Relaxed surfaces of CaHg7Zn8S16 (P1)

Miller indices refer to the conventional cell with roughly a = 9.0 Å, b = 9.0 Å, c = 10.5 Å, alpha = 114.8°, beta = 75.5°, gamma = 108.2°. A slab's termination, or an adsorbate's site, needn't be the most stable one. Unless it was free, the lattice is the bulk crystal's, which may come from another functional.

A (2-15) slab (6 Ca, 42 Hg, 96 S and 48 Zn atoms), relaxed in r2SCAN with the first 64 atoms held:
192
Lattice="17.3879 0 0 1.3411 21.1408 0 0 0 25.0583" pbc="T T F"
Hg 0.002 0.027 11.537
S 12.698 0.829 11.523
Zn 5.523 1.32 11.53
S 0.983 2.365 11.522
Hg 10.965 2.7 11.503
Zn 16.508 3.885 11.528
S 11.998 4.999 11.503
Hg 4.679 5.275 11.505
S 17.419 6.023 11.533
Zn 10.168 6.548 11.527
S 5.652 7.619 11.527
S 11.066 8.688 11.521
Zn 3.787 9.13 11.509
S 16.716 10.269 11.54
Hg 9.366 10.57 11.54
S 4.671 11.264 11.507
Zn 14.855 11.776 11.522
S 10.325 12.912 11.527
Hg 3.06 13.223 11.482
S 15.755 13.897 11.522
Zn 8.539 14.535 11.525
S 3.994 15.567 11.53
Ca 14.07 15.917 11.543
S 9.439 16.663 11.498
S 15.099 18.398 11.525
Hg 7.68 18.48 11.523
Zn 13.196 19.821 11.526
S 8.64 20.835 11.542
S 6.427 3.448 11.566
Hg 15.752 7.937 11.591
Zn 2.106 17.063 11.552
S 2.967 19.203 11.551
S 4.138 1.034 13.489
Hg 14.207 1.311 13.491
S 9.56 2.059 13.518
Zn 2.308 2.584 13.513
S 15.18 3.655 13.513
S 3.206 4.723 13.506
Zn 13.315 5.166 13.495
S 8.857 6.304 13.526
Hg 1.506 6.606 13.526
S 14.199 7.3 13.493
Zn 6.995 7.811 13.507
S 2.466 8.947 13.513
Hg 12.589 9.259 13.467
S 7.895 9.932 13.507
Zn 0.68 10.57 13.51
S 13.522 11.603 13.516
Ca 6.21 11.953 13.529
S 1.58 12.698 13.484
Zn 11.634 13.098 13.538
S 7.24 14.433 13.511
Hg 17.208 14.515 13.509
S 12.495 15.239 13.537
Zn 5.337 15.857 13.512
S 18.168 16.871 13.528
Hg 10.872 17.203 13.523
S 6.179 18.006 13.509
Zn 16.392 18.496 13.515
S 11.852 19.541 13.508
Hg 4.446 19.876 13.489
Zn 9.99 21.061 13.514
Hg 7.892 3.973 13.577
S 17.297 20.624 13.552
S 12.732 0.607 7.2
S 6.582 3.353 7.232
S 17.434 5.911 7.235
S 11.123 8.606 7.221
S 4.762 11.194 7.242
S 15.815 13.804 7.233
S 9.452 16.49 7.241
S 2.938 19.084 7.163
Ca 10.945 2.564 7.292
S 0.983 2.361 7.647
S 5.681 7.686 7.641
S 10.324 12.957 7.634
S 15.071 18.212 7.645
S 8.709 20.869 7.648
S 11.956 4.984 7.678
S 16.696 10.286 7.652
S 3.968 15.596 7.653
Hg 5.215 5.3 7.833
Hg 9.842 10.588 7.813
Hg 3.524 13.217 7.8
Hg 14.601 15.839 7.8
Hg 8.175 18.483 7.849
Hg 1.731 21.118 7.805
Hg 16.159 7.915 7.866
Zn 5.885 1.402 8.14
Zn 10.5 6.635 8.139
Zn 2.346 17.143 8.135
Zn 13.487 19.781 8.123
Zn 16.791 3.936 8.151
Zn 4.082 9.233 8.16
Zn 15.12 11.856 8.165
Zn 8.763 14.534 8.164
Hg 13.973 1.218 9.294
Hg 1.394 6.435 9.344
Hg 12.482 9.044 9.349
Hg 10.868 16.993 9.33
Ca 4.438 19.766 9.334
S 3.272 4.743 9.436
Hg 6.115 11.702 9.372
Hg 17.159 14.329 9.37
S 12.644 15.216 9.404
S 9.578 2.008 9.482
Zn 2.316 2.633 9.543
Hg 7.841 3.865 9.461
Zn 13.329 5.194 9.52
S 14.303 7.321 9.53
S 7.951 9.984 9.481
S 1.608 12.613 9.461
Zn 11.662 13.124 9.539
Zn 5.327 15.767 9.55
S 6.273 17.876 9.462
S 17.253 20.661 9.487
S 4.171 1.122 9.608
S 15.095 3.587 9.632
S 8.772 6.284 9.623
Zn 6.988 7.878 9.565
S 2.378 8.852 9.621
Zn 18.031 10.5 9.552
S 13.423 11.494 9.64
Zn 16.397 18.512 9.552
S 11.788 19.44 9.631
Zn 9.989 21.026 9.606
S 7.081 14.147 9.654
S 18.076 16.789 9.658
Zn 5.481 1.206 15.442
S 0.92 2.256 15.421
S 11.893 4.882 15.396
S 5.58 7.57 15.413
S 16.689 10.351 15.413
S 10.219 12.814 15.419
S 3.907 15.501 15.389
S 14.937 18.14 15.383
S 8.594 20.743 15.411
S 12.704 0.787 15.516
S 6.414 3.327 15.55
Zn 16.512 3.845 15.492
Zn 10.15 6.515 15.525
S 11.118 8.642 15.52
Zn 3.797 9.17 15.503
Zn 14.853 11.871 15.492
Zn 8.542 14.536 15.483
Zn 2.14 17.119 15.478
Zn 13.19 19.776 15.479
Hg 4.644 5.147 15.601
S 17.492 5.945 15.579
S 15.796 13.986 15.583
Hg 13.947 15.702 15.646
S 9.506 16.634 15.608
Hg 7.622 18.296 15.645
S 3.102 19.239 15.574
Ca 15.661 7.841 15.724
Hg 9.284 10.347 15.676
S 4.768 11.267 15.659
Hg 2.981 13.041 15.655
Hg 10.816 2.531 15.775
Hg 18.668 20.979 15.75
Zn 2.628 2.644 16.877
Zn 13.562 5.219 16.914
Zn 7.302 7.949 16.895
Zn 0.991 10.632 16.913
Zn 11.935 13.172 16.875
Zn 5.59 15.866 16.876
Zn 16.624 18.493 16.879
Zn 10.296 21.082 16.911
Hg 14.585 1.291 17.147
Hg 1.994 6.571 17.19
Hg 12.954 9.196 17.24
Hg 17.727 14.553 17.207
Hg 5.017 19.813 17.209
Hg 6.719 11.937 17.267
Hg 11.447 17.173 17.258
S 4.19 1.051 17.388
S 15.166 3.66 17.388
S 8.767 6.303 17.359
S 2.472 8.959 17.415
S 13.502 11.584 17.376
S 7.185 14.313 17.385
S 18.21 16.933 17.394
S 11.901 19.543 17.411
S 9.532 1.914 17.833
Ca 7.757 3.883 17.753
S 3.339 4.6 17.783
S 7.944 9.913 17.826
S 1.656 12.59 17.82
S 12.64 15.121 17.797
S 6.281 17.814 17.799
S 17.25 20.466 17.806
S 14.149 7.164 17.889

A (13-4) slab (6 Ca, 42 Hg, 96 S and 48 Zn atoms), relaxed in r2SCAN with the first 64 atoms held:
192
Lattice="13.7567 0 0 2.3021 26.7126 0 0 0 25.0736" pbc="T T F"
Hg 6.874 0.017 11.543
S 11.512 1.021 11.546
Zn 11.472 3.333 11.549
S 9.17 3.921 11.543
S 2.295 4.145 11.545
Ca 9.188 6.607 11.536
S 13.726 7.708 11.494
S 6.859 7.834 11.545
Zn 13.754 10.016 11.534
Zn 6.863 10.144 11.546
S 4.562 10.805 11.544
S 11.473 10.8 11.547
Hg 4.527 13.325 11.483
S 9.173 14.435 11.55
S 2.296 14.515 11.492
Zn 2.311 16.822 11.515
Zn 9.175 16.756 11.54
S 6.881 17.468 11.548
S 13.758 17.498 11.536
Hg 6.891 20.003 11.534
Hg 13.777 20.028 11.541
Zn 11.469 23.458 11.536
S 9.182 24.186 11.517
Hg 2.373 26.685 11.538
S 4.601 1.147 11.58
Zn 4.593 3.451 11.566
Hg 2.278 6.683 11.558
Hg 11.451 13.323 11.604
S 4.581 21.053 11.58
S 11.482 21.133 11.551
Zn 4.598 23.364 11.555
S 2.326 24.162 11.56
S 1.158 1.098 13.538
Zn 8.03 3.329 13.541
Zn 1.145 3.423 13.523
S 5.758 4.127 13.546
S 12.615 4.151 13.504
Hg 5.805 6.65 13.525
Hg 12.608 6.695 13.529
S 3.489 7.698 13.533
Zn 3.449 10.011 13.536
S 1.148 10.599 13.53
S 8.03 10.823 13.532
Ca 1.165 13.284 13.522
Hg 8.012 13.361 13.544
S 5.704 14.386 13.481
S 12.593 14.512 13.531
Zn 5.731 16.694 13.52
Zn 12.598 16.822 13.533
S 3.451 17.477 13.534
S 10.297 17.483 13.531
Hg 10.262 20.002 13.469
S 14.907 21.113 13.536
S 8.03 21.193 13.478
Zn 14.909 23.433 13.526
Zn 8.046 23.5 13.501
S 12.616 24.146 13.534
S 5.736 24.176 13.522
Hg 5.755 26.706 13.527
Hg 12.626 26.681 13.52
S 8.013 1.018 13.567
S 10.335 7.825 13.566
Zn 10.328 10.129 13.552
Hg 3.429 20 13.591
S 4.558 1.299 7.17
S 6.771 7.853 7.25
S 13.66 7.878 7.25
S 2.225 14.47 7.233
S 11.438 21.254 7.233
S 11.348 1.151 7.26
S 9.104 14.546 7.26
Ca 13.843 20.125 7.314
S 4.437 21.078 7.253
S 11.49 10.822 7.645
S 9.145 24.13 7.644
S 2.314 4.115 7.672
S 9.169 4.062 7.658
S 4.604 10.731 7.662
S 6.884 17.453 7.654
S 13.823 17.5 7.697
S 2.285 24.115 7.665
Hg 8.688 26.511 7.739
Hg 8.675 6.432 7.783
Hg 1.813 6.484 7.829
Hg 4.154 13.108 7.832
Hg 11.062 13.211 7.876
Hg 6.49 19.867 7.918
Hg 15.6 26.519 7.866
Zn 11.214 23.304 8.14
Zn 11.235 3.223 8.17
Zn 4.405 3.318 8.158
Zn 6.674 9.922 8.18
Zn 13.527 9.949 8.172
Zn 2.05 16.534 8.151
Zn 8.941 16.621 8.169
Zn 4.3 23.144 8.155
Hg 12.537 6.849 9.319
Hg 14.882 13.543 9.347
Hg 10.536 20.183 9.309
Ca 3.471 0.073 9.357
Hg 10.303 0.181 9.414
S 7.935 1.027 9.439
Hg 5.724 6.896 9.401
S 10.219 7.806 9.388
Hg 8.036 13.557 9.366
S 1.058 1.127 9.472
S 3.359 7.751 9.49
Zn 10.329 10.117 9.537
S 5.672 14.424 9.473
S 12.549 14.457 9.549
Zn 12.635 16.794 9.541
Hg 3.439 20.152 9.459
S 8.084 21.04 9.497
S 14.86 21.158 9.518
Zn 8.016 3.334 9.564
Zn 1.134 3.444 9.574
Zn 3.435 10.067 9.57
Zn 5.75 16.748 9.561
S 3.501 17.563 9.615
Zn 8.053 23.355 9.569
Zn 14.911 23.471 9.614
S 5.768 24.062 9.632
S 12.653 24.272 9.643
S 12.634 4.237 9.655
S 5.806 4.269 9.679
S 1.194 10.915 9.669
S 8.078 10.938 9.655
S 10.38 17.588 9.655
Zn 11.462 3.431 15.447
S 2.329 4.211 15.429
S 9.204 4.244 15.414
S 4.635 10.898 15.402
S 11.541 10.922 15.437
S 6.922 17.406 15.426
S 13.815 17.611 15.421
S 2.33 24.251 15.429
S 9.238 24.289 15.413
S 11.397 1.12 15.538
Zn 4.584 3.385 15.506
Zn 13.755 9.998 15.511
Zn 6.89 10.08 15.494
Zn 9.198 16.706 15.517
Zn 2.306 16.777 15.526
S 11.397 21.131 15.524
Zn 4.588 23.481 15.512
Zn 11.486 23.468 15.535
Hg 13.732 0.128 15.623
S 4.611 1.064 15.568
S 13.67 7.681 15.634
S 6.813 7.762 15.598
S 9.135 14.39 15.608
S 4.514 21.17 15.597
Hg 2.291 6.847 15.67
Hg 9.166 6.866 15.695
Hg 4.558 13.53 15.656
Hg 11.509 13.549 15.689
S 2.218 14.467 15.666
Ca 6.926 20.12 15.72
Hg 13.733 20.23 15.708
Hg 7.03 0.144 15.831
Zn 0.895 3.208 16.888
Zn 7.762 3.284 16.924
Zn 3.211 9.933 16.892
Zn 10.109 9.918 16.899
Zn 5.479 16.489 16.925
Zn 12.396 16.623 16.907
Zn 14.651 23.225 16.915
Zn 7.833 23.335 16.937
Hg 5.241 6.484 17.225
Hg 7.576 13.118 17.231
Hg 3.028 19.838 17.224
Hg 9.932 19.899 17.247
Hg 5.34 26.568 17.158
Hg 12.112 6.416 17.278
Hg 14.426 13.136 17.28
S 12.584 4.035 17.414
S 5.702 4.116 17.419
S 8.044 10.737 17.413
S 1.145 10.756 17.409
S 3.473 17.452 17.432
S 10.338 17.485 17.401
S 5.754 24.167 17.409
S 12.669 24.189 17.376
Ca 10.382 0.102 17.75
S 1.016 1.126 17.777
S 10.221 7.846 17.829
S 3.321 7.865 17.806
S 5.606 14.424 17.831
S 12.517 14.553 17.836
S 14.825 21.16 17.827
S 7.986 1.247 17.858
S 8.044 21.311 17.902

A (321) slab (6 Ca, 42 Hg, 96 S and 48 Zn atoms), relaxed in r2SCAN with the first 64 atoms held:
192
Lattice="14.1206 0 0 1.8715 26.0317 0 0 0 25.0929" pbc="T T F"
Hg 9.262 6.502 11.482
S 6.891 7.354 11.543
S 7.057 16.995 11.548
S 13.986 16.999 11.513
S 9.275 23.449 11.539
Hg 0.017 0.022 11.559
Ca 6.994 0.014 11.575
S 11.731 0.828 11.568
S 4.459 0.901 11.564
Zn 11.791 3.226 11.56
Zn 4.645 3.269 11.576
S 2.47 4.047 11.574
S 9.594 3.987 11.58
Hg 2.226 6.581 11.582
S 13.941 7.343 11.573
Zn 14.056 9.745 11.583
Zn 6.88 9.77 11.575
S 4.686 10.499 11.609
S 11.88 10.501 11.597
Hg 4.438 13.019 11.567
Hg 11.523 13.013 11.577
S 9.131 13.839 11.559
S 2.046 13.859 11.566
Zn 9.242 16.244 11.552
Zn 2.055 16.269 11.556
Hg 6.665 19.499 11.625
Hg 13.781 19.524 11.562
S 11.367 20.326 11.556
S 4.293 20.358 11.596
Zn 11.461 22.711 11.563
Zn 4.347 22.76 11.563
S 2.156 23.523 11.566
S 5.782 4.078 13.544
Zn 5.893 6.482 13.538
Zn 12.826 6.508 13.542
S 3.709 7.233 13.534
S 10.637 7.238 13.499
Hg 10.432 9.763 13.548
S 8.018 10.565 13.542
Zn 8.112 12.95 13.549
Zn 0.998 12.999 13.548
S 5.926 13.687 13.525
Hg 12.66 16.293 13.544
Zn 10.313 19.496 13.546
Hg 7.785 22.773 13.468
S 5.413 23.624 13.529
Zn 3.531 0.008 13.561
S 1.337 0.738 13.595
S 8.531 0.739 13.583
Hg 1.089 3.258 13.553
Hg 8.174 3.252 13.563
S 12.818 4.097 13.552
Hg 3.316 9.738 13.611
S 0.944 10.597 13.582
S 12.927 13.761 13.552
Ca 5.516 16.285 13.561
S 10.253 17.098 13.554
S 2.981 17.171 13.55
Zn 3.168 19.539 13.562
S 8.117 20.257 13.566
S 15.113 20.318 13.56
Hg 14.87 22.851 13.568
S 12.464 23.613 13.559
Zn 12.579 26.015 13.569
S 4.724 10.343 7.249
S 12.012 10.477 7.199
S 14.189 16.926 7.219
S 9.627 3.841 7.289
S 2.583 3.871 7.292
S 7.039 16.882 7.274
Ca 13.87 19.557 7.337
S 2.17 23.31 7.294
S 9.228 23.411 7.255
S 11.67 0.845 7.655
S 4.58 0.865 7.694
S 6.842 7.334 7.678
S 13.934 7.381 7.694
S 2.032 13.829 7.677
S 9.128 13.845 7.696
S 4.276 20.337 7.697
S 11.382 20.404 7.718
Hg 15.588 25.591 7.805
Hg 8.54 25.674 7.817
Hg 1.886 6.137 7.85
Hg 8.942 6.113 7.858
Hg 4.134 12.629 7.875
Hg 11.317 12.728 7.882
Hg 6.425 19.17 7.9
Zn 4.496 3.087 8.219
Zn 11.561 3.069 8.192
Zn 6.624 9.556 8.176
Zn 13.85 9.622 8.167
Zn 1.917 16.047 8.164
Zn 8.955 16.069 8.182
Zn 4.112 22.556 8.209
Zn 11.127 22.591 8.186
Hg 12.833 16.373 9.244
S 1.302 0.65 9.446
S 8.451 0.645 9.439
Hg 1.311 3.172 9.419
Hg 8.373 3.16 9.434
Hg 3.519 9.699 9.431
Ca 10.514 9.766 9.361
Hg 5.763 16.233 9.405
Hg 7.987 22.693 9.385
S 10.702 7.135 9.466
S 3.604 7.176 9.508
S 5.817 13.714 9.507
S 15.192 20.185 9.534
Hg 14.998 22.711 9.487
Zn 5.816 6.482 9.599
Zn 12.913 6.469 9.59
Zn 0.984 13.018 9.594
Zn 8.031 13.031 9.59
S 12.922 13.806 9.553
S 10.364 17.118 9.639
Zn 3.279 19.484 9.633
Zn 10.327 19.511 9.564
S 8.078 20.189 9.563
Zn 5.385 26.023 9.588
Zn 12.539 26.021 9.583
S 5.891 4.091 9.706
S 12.965 4.078 9.673
S 1.08 10.625 9.703
S 7.95 10.645 9.667
S 3.292 17.094 9.681
S 5.508 23.618 9.665
S 12.567 23.624 9.658
S 4.769 0.815 15.438
S 7.03 7.367 15.423
S 2.176 13.876 15.428
S 9.248 13.86 15.438
S 4.419 20.338 15.438
S 11.463 20.373 15.449
S 11.809 0.853 15.484
Zn 4.727 3.21 15.517
Zn 11.762 3.244 15.518
S 13.894 7.397 15.452
Zn 6.948 9.759 15.514
Zn 13.95 9.785 15.537
Zn 2.035 16.276 15.527
Zn 9.211 16.26 15.547
Zn 4.402 22.73 15.488
S 9.196 23.445 15.542
S 2.507 3.857 15.617
S 9.548 3.933 15.614
S 4.729 10.441 15.629
S 11.745 10.473 15.631
S 13.978 17.045 15.609
Zn 11.436 22.759 15.551
S 2.191 23.438 15.59
Hg 9.475 6.456 15.677
Hg 4.653 12.961 15.667
Hg 11.708 12.998 15.728
S 6.994 16.916 15.687
Hg 6.893 19.428 15.731
Hg 1.972 25.963 15.71
Hg 9.126 25.952 15.722
Ca 2.329 6.488 15.754
Hg 13.951 19.617 15.801
Zn 12.564 6.315 16.946
Zn 5.665 6.375 16.946
Zn 7.854 12.831 16.914
Zn 14.912 12.851 16.919
Zn 3.03 19.296 16.94
Zn 10.08 19.33 16.935
Zn 5.228 25.821 16.908
Zn 12.231 25.842 16.94
Hg 0.774 2.858 17.236
Hg 12.355 15.951 17.247
Hg 7.534 22.431 17.208
Hg 7.818 2.918 17.265
Hg 3.035 9.42 17.337
Hg 10.056 9.391 17.263
Hg 5.228 15.856 17.289
S 5.728 4.136 17.417
S 12.793 4.09 17.44
S 0.919 10.623 17.433
S 7.959 10.612 17.435
S 3.14 17.074 17.431
S 5.389 23.598 17.419
S 12.495 23.653 17.394
S 10.222 17.117 17.465
S 1.431 0.566 17.842
S 5.925 13.59 17.833
S 13.004 13.659 17.837
S 8.164 20.154 17.841
Ca 14.975 22.783 17.771
S 8.466 0.648 17.856
S 10.661 7.103 17.869
S 3.817 7.193 17.935
S 15.283 20.155 17.859

A (100) slab (2 Ca, 14 Hg, 32 S and 16 Zn atoms), relaxed in r2SCAN with the first 36 atoms held:
64
Lattice="9.024 0 0 -4.3759 9.5547 0 0 0 32.5818" pbc="T T F"
Hg -2.005 6.564 11.761
S 4.968 8.03 12.042
Zn 4.24 3.587 12.269
S 2.478 5.237 12.354
Ca 1.518 0.708 12.758
S -0.59 2.245 13.087
Zn 3.26 7.25 13.388
S 1.588 8.981 13.43
Hg 0.568 4.389 13.763
S -1.381 5.97 14.15
Zn 6.743 1.463 14.448
S 5.07 3.165 14.489
Hg -0.279 8.135 14.914
S 2.103 0.113 15.253
Zn 5.911 5.18 15.484
S 4.217 6.877 15.557
Hg 3.203 2.284 15.976
S 1.251 3.887 16.169
S 7.736 1.059 16.606
Zn -3.989 8.889 16.579
Hg 2.344 5.997 17.028
S 0.379 7.591 17.303
Zn -0.428 3.106 17.547
S -2.157 4.781 17.653
Hg 5.904 0.157 18.088
S 3.943 1.76 18.337
Zn -1.345 6.812 18.647
S -3.033 8.518 18.744
Hg 4.982 3.938 19.124
S 3.051 5.55 19.415
Zn 2.218 1.004 19.676
S 0.605 2.747 19.657
Hg 4.115 7.711 20.227
S 2.064 9.177 20.508
Zn 1.336 4.734 20.735
S -0.426 6.384 20.821
S 3.612 2.412 7.355
Hg 5.364 1.225 8.328
S 2.821 6.349 8.315
Hg 4.428 4.51 8.731
S 0.606 3.653 9.21
Zn 2.433 2.382 9.363
S 6.927 0.436 9.851
Hg 3.906 7.611 9.969
Zn 1.341 5.643 10.189
S -0.184 7.386 10.264
Hg -1.146 2.755 10.716
S 5.858 4.379 10.751
S 3.536 1.565 11.2
Zn 0.772 9.237 11.262
Ca 7.767 1.827 21.507
S 5.675 3.448 21.522
S 3.106 0.578 21.783
Zn 0.323 8.357 21.884
Hg -2.575 5.765 21.973
S 2.122 4.267 22.844
S 4.807 7.363 22.764
Zn 3.915 2.782 22.964
Zn 2.773 6.393 23.245
Hg 1.187 0.528 23.258
S 1.17 7.838 23.934
S 8.229 1.446 24.171
Zn 6.159 0.436 24.34
S 4.589 1.902 24.89
